Relaxed structures from a DFT study of these cases, among others:
- the reaction Zr(CH3)* + F* + CH4(g) → Zr(CH3)2* + HF(g) at the added Zr atom (originally bonded to 6 F) on β-ZrF4(100) with one added ZrF4 unit
- the reaction Zr(CH3)* + F* + Al(CH3)3(g) → Zr(CH3)2* + AlF(CH3)2(g) at the added Zr atom (originally bonded to 6 F) on β-ZrF4(100) with one added ZrF4 unit
- the etch reaction ZrF4(s) + 2 CH4(g) → ZrF2(CH3)2(g) + 2 HF(g) of bulk ZrF4 (C2/c)
- the reaction Zr* + 4 F* + 2 Al(CH3)3(g) → ZrF2(CH3)2(g) + 2 AlF(CH3)2(g) at the added Zr atom (originally bonded to 6 F) on β-ZrF4(100) with one added ZrF4 unit
- the added Zr atom (originally bonded to 6 F) carrying 1 CH3 (the surface has 1 F fewer) on β-ZrF4(100) with one added ZrF4 unit
- the added Zr atom (originally bonded to 6 F) carrying 2 CH3 (the surface has 2 F fewer) on β-ZrF4(100) with one added ZrF4 unit
- the reaction Zr* + 4 F* + 2 CH4(g) → ZrF2(CH3)2(g) + 2 HF(g) at the added Zr atom (originally bonded to 6 F) on β-ZrF4(100) with one added ZrF4 unit
- the reaction Zr(CH3)2* + 2 F* → ZrF2(CH3)2(g) at the added Zr atom (originally bonded to 6 F) on β-ZrF4(100) with one added ZrF4 unit

They can include metastable forms and reference structures, such as a clean host or a free molecule. Learned potentials proposed many of the starting structures, and made any amorphous part.

A slab (2 C, 130 F, 6 H and 33 Zr atoms), relaxed in r2SCAN+rVV10 with the first 54 atoms held:
171
Lattice="12.5928 0 0 3.1541 12.1914 0 0 0 35" pbc="T T F"
F 8.293 0.229 6.013
F 3.203 1.425 6
F 3.574 6.325 6.014
F 11.076 7.521 6
F 10.513 4.226 6.604
F 6.764 6.041 6.618
F 5.794 10.322 6.604
F 14.638 12.137 6.617
F 1.495 4.386 6.896
F 9.369 10.482 6.896
F 5.878 0.895 7.079
F 13.751 6.991 7.079
F 4.005 3.724 7.285
F 11.879 9.819 7.285
Zr 4.113 1.719 7.613
Zr 2.83 5.574 7.57
Zr 11.987 7.815 7.613
Zr 10.704 11.67 7.57
F 10.845 2.102 8.087
F 6.126 8.197 8.088
F 8.74 5.354 8.188
F 4.021 11.45 8.188
F 11.486 5.972 8.32
F 6.767 12.068 8.32
F 4.787 5.819 8.4
F 12.66 11.915 8.4
Zr 11.532 0.152 8.48
Zr 10.416 4.125 8.471
Zr 6.812 6.248 8.48
Zr 5.697 10.221 8.471
F 7.436 0.999 9.049
F 2.662 2.151 9
F 2.717 7.094 9.049
F 10.536 8.247 9.001
F 0.376 1.393 9.327
F 5.309 2.244 9.284
F 8.855 3.015 9.265
F 12.305 3.808 9.312
F 6.688 4.335 9.289
F 8.249 7.488 9.327
F 13.182 8.34 9.285
F 4.135 9.111 9.265
F 7.586 9.904 9.312
F 14.561 10.431 9.289
F 2.225 4.56 9.396
F 10.1 10.656 9.396
F 10.72 0.757 10.428
Zr 7.088 2.545 10.386
Zr 1.327 2.974 10.4
F 10.132 5.055 10.414
F 6.001 6.853 10.428
Zr 2.369 8.641 10.386
Zr 9.201 9.069 10.4
F 5.413 11.15 10.414
F 1.836 1.193 11.45
F 14.059 7.031 11.404
F 9.72 7.279 11.4
F 6.214 0.994 11.496
F 8.649 1.631 11.472
F 3.077 3.354 11.509
F 5.599 3.503 11.537
F 8.032 4.026 11.481
F 13.382 4.651 11.526
F 3.911 7.745 11.515
F 10.977 9.402 11.493
F 3.305 10.154 11.472
F 8.663 10.769 11.501
F 12.288 2.463 11.566
F 7.563 8.559 11.557
F 13.505 9.538 11.58
Zr 9.377 5.409 12.343
F 7.478 6.167 12.303
Zr 4.667 11.491 12.343
F 12.224 0.106 12.369
Zr 10.602 1.473 12.358
F 10.293 3.491 12.38
Zr 5.91 7.563 12.385
F 5.571 9.595 12.398
F 12.988 11.771 12.695
F 5.086 5.705 12.822
F 11.384 5.677 12.836
F 6.664 11.808 12.77
F 10.574 11.287 13.013
Zr 13.409 5.988 13.113
F 4.636 1.789 13.217
Zr 4.313 3.802 13.176
F 2.687 5.179 13.181
F 12.46 7.864 13.192
Zr 12.154 9.928 13.155
Zr 8.68 12.049 13.194
F 9.324 6.872 13.846
F 2.212 7.445 13.836
F 8.355 10.095 13.916
F 1.494 0.637 13.986
F 9.266 1.791 13.951
F 2.633 2.814 14.017
F 6.292 3.622 14.007
F 13.06 4.024 14.005
F 8.665 4.383 14.043
F 4.62 7.95 14.043
F 6.899 1.156 14.119
F 11.787 1.861 14.088
F 7.09 7.926 14.052
F 10.599 9.03 14.142
F 14.005 9.746 14.142
F 3.894 10.416 14.065
F 12.045 11.055 15.011
Zr 0.967 2.325 15.126
Zr 7.841 2.757 15.13
F 4.187 4.457 15.119
F 13.001 6.213 15.13
Zr 3.069 8.806 15.087
F 4.796 0.161 15.153
Zr 8.859 8.408 15.238
F 10.718 7.211 15.791
F 9.656 10.393 15.911
F 9.657 3.171 16.077
F 8.045 6.703 16.126
F 3.472 6.903 16.059
F 12.77 0.698 16.211
F 6.027 2.262 16.206
F 1.866 3.93 16.24
F 7.228 9.254 16.191
F 8.288 1.031 16.303
F 2.608 1.459 16.263
F 14.06 8.253 16.311
F 15.076 10.443 16.373
F 12.178 3.066 16.503
F 7.439 4.219 16.511
F 4.601 9.159 16.47
F 11.931 9.269 16.703
Zr 12.374 7.187 16.908
Zr 11.166 11.247 16.879
Zr 4.523 1.178 17.068
Zr 3.348 5.121 17.06
F 5.388 5.491 17.103
F 11.576 5.374 17.327
F 9.348 8.462 17.303
F 6.871 11.472 17.34
F 4.028 3.188 17.441
F 6.321 0.081 17.528
F 14.048 6.11 17.562
F 13.098 11.669 17.57
Zr 7.299 5.8 17.916
F 6.235 7.613 17.936
Zr 6.026 9.681 17.928
Zr 15.158 11.817 17.857
Zr 10.677 3.486 17.956
F 4.516 11.303 17.997
F 9.23 5.001 18.109
F 11.659 1.507 18.437
F 9.237 2.4 18.589
F 11.601 7.727 18.683
F 10.851 10.356 18.668
F 4.388 1.158 18.949
F 3.493 5.352 18.919
F 7.724 9.594 19.007
F 8.276 7.048 19.245
F 6.694 4.703 19.317
Zr 9.682 8.645 19.486
F 5.046 9.322 19.503
F 14.907 10.909 19.487
F 11.519 3.95 19.586
H 10.532 6.288 20.713
H 9.149 11.127 20.665
C 10.332 7.293 21.098
C 9.446 10.156 21.071
H 11.253 7.676 21.552
H 10.377 10.277 21.635
H 8.671 9.82 21.769
H 9.57 7.222 21.879

A slab (2 C, 130 F, 6 H and 33 Zr atoms), relaxed in r2SCAN+rVV10 with the first 54 atoms held:
171
Lattice="12.5928 0 0 3.1541 12.1914 0 0 0 35" pbc="T T F"
F 8.293 0.229 6.013
F 3.203 1.425 6
F 3.574 6.325 6.014
F 11.076 7.521 6
F 10.513 4.226 6.604
F 6.764 6.041 6.618
F 5.794 10.322 6.604
F 14.638 12.137 6.617
F 1.495 4.386 6.896
F 9.369 10.482 6.896
F 5.878 0.895 7.079
F 13.751 6.991 7.079
F 4.005 3.724 7.285
F 11.879 9.819 7.285
Zr 4.113 1.719 7.613
Zr 2.83 5.574 7.57
Zr 11.987 7.815 7.613
Zr 10.704 11.67 7.57
F 10.845 2.102 8.087
F 6.126 8.197 8.088
F 8.74 5.354 8.188
F 4.021 11.45 8.188
F 11.486 5.972 8.32
F 6.767 12.068 8.32
F 4.787 5.819 8.4
F 12.66 11.915 8.4
Zr 11.532 0.152 8.48
Zr 10.416 4.125 8.471
Zr 6.812 6.248 8.48
Zr 5.697 10.221 8.471
F 7.436 0.999 9.049
F 2.662 2.151 9
F 2.717 7.094 9.049
F 10.536 8.247 9.001
F 0.376 1.393 9.327
F 5.309 2.244 9.284
F 8.855 3.015 9.265
F 12.305 3.808 9.312
F 6.688 4.335 9.289
F 8.249 7.488 9.327
F 13.182 8.34 9.285
F 4.135 9.111 9.265
F 7.586 9.904 9.312
F 14.561 10.431 9.289
F 2.225 4.56 9.396
F 10.1 10.656 9.396
F 10.72 0.757 10.428
Zr 7.088 2.545 10.386
Zr 1.327 2.974 10.4
F 10.132 5.055 10.414
F 6.001 6.853 10.428
Zr 2.369 8.641 10.386
Zr 9.201 9.069 10.4
F 5.413 11.15 10.414
F 14.086 7.052 11.435
F 9.707 7.295 11.439
F 6.201 0.973 11.457
F 1.838 1.192 11.457
F 8.64 1.632 11.48
F 3.102 3.355 11.48
F 5.613 3.49 11.541
F 8.031 4.039 11.468
F 3.93 7.746 11.511
F 10.981 9.431 11.472
F 13.499 9.592 11.545
F 3.314 10.141 11.481
F 8.673 10.746 11.53
F 12.286 2.456 11.563
F 13.414 4.63 11.569
F 7.553 8.56 11.555
Zr 9.385 5.391 12.331
F 7.494 6.183 12.335
F 12.222 0.094 12.361
Zr 10.608 1.471 12.361
F 10.297 3.489 12.369
Zr 5.89 7.56 12.374
F 5.578 9.591 12.412
Zr 4.668 11.483 12.352
F 5.082 5.7 12.794
F 11.395 5.684 12.751
F 6.677 11.795 12.779
F 12.986 11.79 12.762
F 12.473 7.895 13.127
Zr 12.176 9.924 13.142
F 10.588 11.298 13.055
F 4.623 1.791 13.195
Zr 4.299 3.807 13.162
F 2.684 5.178 13.197
Zr 13.39 5.997 13.189
Zr 8.696 12.083 13.165
F 9.406 6.767 13.929
F 2.216 7.416 13.885
F 1.493 0.614 13.983
F 6.914 1.228 14.03
F 9.29 1.808 13.959
F 2.608 2.807 13.961
F 6.269 3.649 14.013
F 8.658 4.36 14.021
F 7.121 7.925 14.046
F 10.561 8.998 14.035
F 8.39 10.15 14.004
F 11.801 1.86 14.076
F 13.057 4.061 14.075
F 4.628 7.933 14.052
F 14.045 9.771 14.092
F 3.906 10.404 14.084
F 4.889 0.18 15.128
Zr 0.973 2.302 15.127
Zr 7.839 2.765 15.128
F 4.183 4.465 15.115
F 12.738 6.328 15.1
Zr 8.882 8.389 15.115
Zr 3.063 8.801 15.13
F 11.979 10.853 15.109
F 9.628 3.162 16.101
F 3.507 6.968 16.143
F 10.547 7.626 16.137
F 0.205 0.671 16.234
F 8.271 0.966 16.23
F 2.648 1.419 16.186
F 6.055 2.283 16.206
F 1.938 3.784 16.238
F 13.952 8.251 16.151
F 9.705 10.041 16.237
F 8.169 6.806 16.266
F 7.381 9.156 16.308
F 12.172 3.051 16.488
F 7.434 4.292 16.467
F 4.681 9.2 16.472
F 15.068 10.399 16.45
Zr 4.521 1.174 17.027
Zr 3.364 5.099 17.04
Zr 11.181 11.232 16.987
F 5.407 5.529 17.133
Zr 12.418 7.225 17.2
F 12.031 9.383 17.196
F 6.798 11.469 17.153
F 11.523 5.375 17.301
F 14.07 5.894 17.278
F 6.279 0.072 17.417
F 4.075 3.163 17.459
F 13.096 11.769 17.623
Zr 7.317 5.807 17.945
Zr 6.095 9.713 17.938
Zr 15.166 11.817 17.909
Zr 10.709 3.475 17.965
F 6.241 7.65 18.061
F 4.508 11.235 18.067
F 9.175 4.877 18.185
F 11.776 1.526 18.469
F 9.324 2.29 18.571
F 10.907 7.46 18.686
F 13.394 7.775 18.731
F 7.986 9.838 18.801
F 10.588 10.6 18.843
F 4.33 1.036 18.9
F 3.457 5.319 18.901
F 8.437 7.109 19.076
F 6.691 4.843 19.432
F 11.532 3.968 19.593
F 14.898 10.986 19.57
Zr 9.664 8.793 19.669
F 5.479 9.538 19.708
H 12.224 9.217 20.581
C 11.282 9.104 21.129
H 7.38 8.426 21.205
C 8.432 8.554 21.477
H 11.117 10.001 21.733
H 11.381 8.252 21.809
H 8.757 7.672 22.037
H 8.527 9.423 22.135

A slab (2 C, 130 F, 6 H and 33 Zr atoms), relaxed in r2SCAN+rVV10 with the first 54 atoms held:
171
Lattice="12.5928 0 0 3.1541 12.1914 0 0 0 35" pbc="T T F"
F 8.293 0.229 6.013
F 3.203 1.425 6
F 3.574 6.325 6.014
F 11.076 7.521 6
F 10.513 4.226 6.604
F 6.764 6.041 6.618
F 5.794 10.322 6.604
F 14.638 12.137 6.617
F 1.495 4.386 6.896
F 9.369 10.482 6.896
F 5.878 0.895 7.079
F 13.751 6.991 7.079
F 4.005 3.724 7.285
F 11.879 9.819 7.285
Zr 4.113 1.719 7.613
Zr 2.83 5.574 7.57
Zr 11.987 7.815 7.613
Zr 10.704 11.67 7.57
F 10.845 2.102 8.087
F 6.126 8.197 8.088
F 8.74 5.354 8.188
F 4.021 11.45 8.188
F 11.486 5.972 8.32
F 6.767 12.068 8.32
F 4.787 5.819 8.4
F 12.66 11.915 8.4
Zr 11.532 0.152 8.48
Zr 10.416 4.125 8.471
Zr 6.812 6.248 8.48
Zr 5.697 10.221 8.471
F 7.436 0.999 9.049
F 2.662 2.151 9
F 2.717 7.094 9.049
F 10.536 8.247 9.001
F 0.376 1.393 9.327
F 5.309 2.244 9.284
F 8.855 3.015 9.265
F 12.305 3.808 9.312
F 6.688 4.335 9.289
F 8.249 7.488 9.327
F 13.182 8.34 9.285
F 4.135 9.111 9.265
F 7.586 9.904 9.312
F 14.561 10.431 9.289
F 2.225 4.56 9.396
F 10.1 10.656 9.396
F 10.72 0.757 10.428
Zr 7.088 2.545 10.386
Zr 1.327 2.974 10.4
F 10.132 5.055 10.414
F 6.001 6.853 10.428
Zr 2.369 8.641 10.386
Zr 9.201 9.069 10.4
F 5.413 11.15 10.414
F 14.079 7.044 11.421
F 9.702 7.29 11.439
F 6.193 0.982 11.468
F 1.844 1.196 11.456
F 8.638 1.632 11.483
F 3.103 3.362 11.485
F 5.615 3.491 11.546
F 8.03 4.039 11.467
F 3.93 7.745 11.509
F 10.987 9.411 11.457
F 3.318 10.144 11.474
F 8.658 10.742 11.531
F 12.286 2.459 11.561
F 13.417 4.629 11.571
F 7.553 8.555 11.556
F 13.51 9.586 11.557
Zr 9.383 5.389 12.335
F 7.49 6.179 12.339
Zr 4.671 11.489 12.348
F 12.227 0.102 12.354
Zr 10.608 1.471 12.362
F 10.294 3.486 12.367
Zr 5.895 7.56 12.373
F 5.582 9.596 12.414
F 5.086 5.697 12.806
F 11.392 5.677 12.763
F 6.678 11.8 12.789
F 12.998 11.788 12.75
F 10.587 11.307 12.972
F 12.457 7.893 13.119
Zr 12.163 9.931 13.131
F 4.633 1.789 13.223
Zr 4.302 3.803 13.167
F 2.685 5.182 13.22
Zr 13.391 6.002 13.18
Zr 8.698 12.08 13.177
F 2.218 7.448 13.833
F 9.397 6.774 13.924
F 1.489 0.61 13.989
F 9.29 1.801 13.967
F 2.599 2.8 13.951
F 6.284 3.624 14.024
F 8.664 4.357 14.028
F 4.637 7.938 14.036
F 10.56 9.021 14.045
F 8.403 10.156 14.021
F 6.923 1.189 14.075
F 11.803 1.868 14.075
F 13.054 4.069 14.077
F 7.125 7.929 14.053
F 13.986 9.769 14.145
F 3.874 10.409 14.057
F 11.904 10.968 15.043
Zr 0.974 2.312 15.128
Zr 7.85 2.756 15.148
F 4.194 4.421 15.12
F 12.779 6.344 15.104
Zr 8.884 8.383 15.132
Zr 3.066 8.798 15.101
F 4.891 0.162 15.156
F 9.649 3.173 16.104
F 3.55 6.918 16.082
F 10.565 7.585 16.09
F 0.194 0.698 16.23
F 2.658 1.402 16.201
F 6.067 2.265 16.243
F 1.944 3.785 16.233
F 14.062 8.2 16.184
F 8.282 0.991 16.288
F 8.181 6.814 16.303
F 7.37 9.155 16.324
F 9.702 9.996 16.283
F 4.664 9.197 16.422
F 15.067 10.414 16.436
F 12.181 3.095 16.494
F 7.466 4.28 16.493
F 12.136 9.395 16.949
Zr 3.37 5.093 17.039
Zr 11.199 11.216 16.966
Zr 4.531 1.159 17.055
F 5.424 5.466 17.116
Zr 12.447 7.265 17.179
F 6.842 11.443 17.245
F 14.084 5.896 17.307
F 11.533 5.437 17.373
F 6.3 0.018 17.471
F 4.06 3.149 17.471
F 13.094 11.76 17.64
Zr 6.021 9.684 17.924
Zr 15.158 11.833 17.892
Zr 10.709 3.521 17.973
Zr 7.294 5.808 17.961
F 6.164 7.615 17.996
F 4.51 11.263 18.009
F 9.192 4.966 18.205
F 11.729 1.542 18.441
F 9.298 2.382 18.597
F 10.941 7.736 18.589
F 13.401 7.836 18.719
F 10.784 10.421 18.798
F 4.379 1.057 18.933
F 3.499 5.349 18.895
F 7.809 9.688 18.944
F 8.292 7.175 19.169
F 6.694 4.817 19.439
F 11.55 3.965 19.606
F 5.243 9.435 19.622
F 14.949 11.035 19.577
Zr 9.577 8.801 19.729
H 9.177 11.317 20.825
H 10.239 6.467 21.034
C 9.443 10.36 21.289
C 10.058 7.479 21.411
H 10.97 7.84 21.899
H 10.369 10.496 21.854
H 8.654 10.094 22.002
H 9.266 7.442 22.163

A slab (2 C, 130 F, 6 H and 33 Zr atoms), relaxed in r2SCAN+rVV10 with the first 54 atoms held:
171
Lattice="12.5928 0 0 3.1541 12.1914 0 0 0 35" pbc="T T F"
F 8.293 0.229 6.013
F 3.203 1.425 6
F 3.574 6.325 6.014
F 11.076 7.521 6
F 10.513 4.226 6.604
F 6.764 6.041 6.618
F 5.794 10.322 6.604
F 14.638 12.137 6.617
F 1.495 4.386 6.896
F 9.369 10.482 6.896
F 5.878 0.895 7.079
F 13.751 6.991 7.079
F 4.005 3.724 7.285
F 11.879 9.819 7.285
Zr 4.113 1.719 7.613
Zr 2.83 5.574 7.57
Zr 11.987 7.815 7.613
Zr 10.704 11.67 7.57
F 10.845 2.102 8.087
F 6.126 8.197 8.088
F 8.74 5.354 8.188
F 4.021 11.45 8.188
F 11.486 5.972 8.32
F 6.767 12.068 8.32
F 4.787 5.819 8.4
F 12.66 11.915 8.4
Zr 11.532 0.152 8.48
Zr 10.416 4.125 8.471
Zr 6.812 6.248 8.48
Zr 5.697 10.221 8.471
F 7.436 0.999 9.049
F 2.662 2.151 9
F 2.717 7.094 9.049
F 10.536 8.247 9.001
F 0.376 1.393 9.327
F 5.309 2.244 9.284
F 8.855 3.015 9.265
F 12.305 3.808 9.312
F 6.688 4.335 9.289
F 8.249 7.488 9.327
F 13.182 8.34 9.285
F 4.135 9.111 9.265
F 7.586 9.904 9.312
F 14.561 10.431 9.289
F 2.225 4.56 9.396
F 10.1 10.656 9.396
F 10.72 0.757 10.428
Zr 7.088 2.545 10.386
Zr 1.327 2.974 10.4
F 10.132 5.055 10.414
F 6.001 6.853 10.428
Zr 2.369 8.641 10.386
Zr 9.201 9.069 10.4
F 5.413 11.15 10.414
F 6.191 0.941 11.403
F 1.832 1.181 11.436
F 14.03 7.057 11.431
F 11.01 9.471 11.423
F 8.637 1.64 11.498
F 3.081 3.325 11.497
F 8.04 4.05 11.457
F 13.355 4.652 11.518
F 9.712 7.294 11.468
F 3.906 7.728 11.507
F 3.313 10.141 11.478
F 12.293 2.444 11.565
F 5.64 3.483 11.577
F 7.56 8.551 11.56
F 13.502 9.549 11.559
F 8.695 10.721 11.566
F 7.49 6.177 12.347
Zr 4.67 11.491 12.343
F 12.215 0.082 12.38
Zr 10.61 1.459 12.373
F 10.311 3.486 12.368
Zr 9.38 5.382 12.351
Zr 5.892 7.555 12.358
F 5.568 9.572 12.376
F 5.087 5.696 12.759
F 11.382 5.697 12.814
F 6.67 11.777 12.764
F 12.965 11.773 12.758
F 4.558 1.789 13.093
F 2.678 5.164 13.054
Zr 13.403 5.977 13.139
Zr 4.296 3.824 13.183
Zr 12.147 9.91 13.152
F 10.573 11.341 13.152
Zr 8.682 12.12 13.152
F 12.474 7.889 13.283
F 10.339 8.959 13.748
F 1.529 0.685 13.947
F 6.874 1.388 13.855
F 2.244 7.348 13.869
F 9.328 1.784 14
F 13.114 4.015 13.996
F 8.642 4.252 14.008
F 9.323 6.681 14.013
F 4.633 7.892 14.027
F 14.152 9.774 14
F 11.822 1.866 14.067
F 2.699 2.852 14.124
F 7.111 7.941 14.055
F 8.303 10.257 14.071
F 3.984 10.432 14.076
F 6.139 3.672 14.161
F 4.905 0.32 15.129
Zr 0.981 2.313 15.15
Zr 7.821 2.691 15.142
F 4.049 4.691 15.08
F 12.877 6.182 15.136
Zr 8.856 8.467 15.076
Zr 3.081 8.805 15.051
F 11.973 10.48 15.096
F 10.779 7.701 15.853
F 8.061 0.728 15.972
F 13.896 8.239 16.026
F 0.227 0.647 16.158
F 3.444 7.037 16.238
F 9.767 9.925 16.243
F 2.619 1.457 16.28
F 1.807 3.94 16.325
F 7.503 4.434 16.305
F 4.771 9.183 16.314
F 7.351 9.241 16.272
F 6.165 2.297 16.383
F 9.47 2.878 16.365
F 12.102 3.039 16.421
F 8.424 7.006 16.495
F 15.201 10.24 16.465
F 13.332 11.837 16.809
Zr 12.368 7.233 16.968
Zr 4.551 1.17 17.095
Zr 3.318 5.143 17.059
F 11.44 5.422 17.086
F 5.373 5.456 17.088
Zr 11.258 11.193 17.15
F 4.053 3.207 17.342
F 6.79 11.495 17.318
F 12.301 9.357 17.378
F 9.357 12.136 17.469
F 14.009 6.18 17.608
Zr 15.09 11.821 17.782
Zr 7.283 5.773 17.871
F 6.228 7.574 17.891
Zr 6.003 9.672 17.892
Zr 10.747 3.55 18.011
F 9.219 4.991 18.111
F 4.436 11.24 18.063
F 11.673 1.517 18.395
F 11.262 7.487 18.656
F 11.781 12.149 18.694
F 10.402 10.05 18.751
F 3.477 5.306 18.924
F 4.358 1.193 18.966
F 7.72 9.518 18.957
F 9.508 2.671 19.134
F 11.994 4.115 19.319
F 6.718 4.654 19.266
F 8.224 6.977 19.322
F 14.513 10.848 19.289
F 5.064 9.244 19.478
Zr 9.542 8.509 19.766
H 10.671 6.271 20.946
H 8.77 10.821 21.048
C 10.456 7.268 21.348
C 9.094 9.853 21.442
H 11.411 7.715 21.653
H 8.265 9.41 22.008
H 9.927 10.002 22.131
H 9.841 7.161 22.244

A molecule (2 C, 2 F, 6 H and 1 Zr atoms), relaxed in r2SCAN+rVV10:
11
pbc="F F F"
Zr -0.19 0.892 0.117
F -1.305 1.866 -1.083
F 0.502 1.9 1.577
C 1.5 0.026 -1.017
H 2.192 0.788 -1.39
H 2.073 -0.659 -0.382
H 1.138 -0.543 -1.88
C -1.329 -0.83 0.912
H -0.717 -1.409 1.612
H -2.24 -0.531 1.439
H -1.624 -1.5 0.096
